Relaxed point defects in HgTa2O6 (Pbcn)

Each is one defect in a periodic cell, named by the atoms that it adds and removes. Nearby atoms may have rearranged, and its site needn't be the most stable one. Unless it was free, the lattice is the bulk crystal's, which may come from another functional.

One O vacancy (Hg16O95Ta32), relaxed in r2SCAN:
143
Lattice="0 6.0002 -10.2642 0 6.0002 10.2642 15.1753 12.0005 0" pbc="T T T"
Ta 12.601 16.016 -9.203
O 11.405 14.211 -8.356
O 1.653 8.472 -7.81
O 5.9 11.444 -7.836
O 9.22 12.532 -7.622
O 13.458 15.525 -7.609
O 3.743 9.747 -7.067
Ta 12.613 14.009 -6.662
Hg 7.627 13.888 -6.469
Ta 2.781 8.253 -6.303
Ta 5.09 11.067 -6.159
Hg 0.868 5.952 -6.087
O 11.275 12.794 -5.79
O 11.414 15.799 -5.794
O 6.238 9.816 -5.527
O 1.633 9.461 -5.23
O 5.935 12.551 -5.23
O 9.215 11.459 -5.046
O 13.463 14.459 -5.016
O 8.898 14.207 -4.753
O 13.767 17.269 -4.766
O 3.698 8.165 -4.515
O 3.816 11.178 -4.541
Ta 10.123 13.023 -4.1
Ta 12.632 16.09 -4.145
Hg 0.087 7.195 -3.953
Hg 7.607 10.128 -3.853
Ta 5.03 6.981 -3.618
Ta 2.532 10.03 -3.592
Ta 5.022 13.043 -3.59
O 11.285 11.215 -3.222
O 11.383 14.179 -3.178
O 11.279 17.244 -3.219
O 6.218 8.183 -2.968
O 1.326 11.221 -2.967
O 1.378 5.169 -2.92
O 6.213 14.232 -2.941
O 1.645 8.466 -2.672
O 5.897 11.453 -2.703
O 9.21 12.508 -2.484
O 13.469 15.546 -2.482
O 8.917 9.769 -2.171
O 13.815 12.802 -2.197
O 8.909 15.793 -2.194
O 13.858 18.85 -2.208
O 3.833 6.761 -1.95
O 3.723 9.779 -1.966
O 3.833 12.762 -1.947
Ta 12.594 13.985 -1.552
Ta 10.13 10.964 -1.524
Ta 10.133 16.973 -1.544
Ta 12.612 19.976 -1.539
Hg 15.072 16.893 -1.368
Hg 7.583 7.829 -1.3
Hg 7.626 13.843 -1.321
Hg 15.126 22.835 -1.326
Ta 5.03 4.943 -1.059
Ta 2.531 7.94 -1.052
Ta 5.027 10.951 -1.068
O 11.299 12.78 -0.651
O 11.303 18.779 -0.663
O 11.414 9.775 -0.647
O 11.416 15.789 -0.647
O 1.332 6.764 -0.377
O 6.24 9.779 -0.406
O 1.305 12.786 -0.396
O 6.231 15.766 -0.388
O 1.604 3.533 -0.174
O 5.911 12.538 -0.152
O 5.896 6.508 -0.125
O 1.659 9.527 -0.141
O 9.228 11.472 0.089
O 13.476 14.476 0.088
O 9.23 17.468 0.076
O 13.487 20.461 0.092
O 13.802 11.185 0.342
O 8.907 8.207 0.377
O 8.925 14.214 0.374
O 13.809 17.215 0.372
O 3.828 5.19 0.619
O 3.733 8.196 0.593
O 3.855 11.206 0.6
O 3.683 14.207 0.623
Ta 10.138 13.029 1.032
Ta 12.6 16.029 1.036
Ta 10.128 19.023 1.024
Hg 7.601 10.15 1.245
Hg 15.074 13.071 1.215
Hg 7.606 16.135 1.25
Hg 15.125 19.16 1.264
Ta 2.485 4.014 1.403
Ta 5.016 7.025 1.501
Ta 2.52 10.021 1.494
Ta 5.023 12.997 1.464
O 11.294 11.234 1.91
O 11.423 14.225 1.917
O 11.291 17.221 1.908
O 1.353 11.222 2.139
O 1.324 5.18 2.163
O 6.235 8.194 2.159
O 6.204 14.185 2.161
O 1.673 8.44 2.41
O 5.888 11.461 2.432
O 9.229 12.548 2.651
O 13.481 15.547 2.663
O 8.911 9.815 2.933
O 13.811 12.811 2.922
O 8.908 15.797 2.94
O 13.809 18.799 2.948
O 3.857 6.788 3.194
O 3.713 9.796 3.174
O 3.83 12.802 3.205
Ta 10.129 10.995 3.601
Ta 12.6 13.969 3.602
Ta 10.12 16.987 3.601
Hg 7.583 13.857 3.816
Hg 15.127 16.868 3.815
Ta 2.513 7.994 4.062
Ta 5.024 10.96 4.068
O 11.282 12.787 4.475
O 11.413 15.798 4.481
O 1.318 6.795 4.719
O 6.229 9.778 4.724
O 1.688 9.541 5.009
O 5.903 12.527 5.003
O 9.223 11.474 5.22
O 13.468 14.474 5.224
O 8.902 14.203 5.504
O 13.816 17.205 5.503
O 3.731 8.183 5.753
O 3.844 11.193 5.75
Ta 10.124 13.028 6.176
Ta 12.591 16.03 6.16
Hg 7.604 10.144 6.375
Hg 15.116 19.17 6.366
Ta 2.556 9.986 6.648
O 11.42 14.226 7.043
O 1.657 8.418 7.558
O 5.906 11.43 7.574
O 9.216 12.541 7.79
O 13.476 15.554 7.789
O 3.73 9.735 8.339
Ta 2.523 7.942 9.186
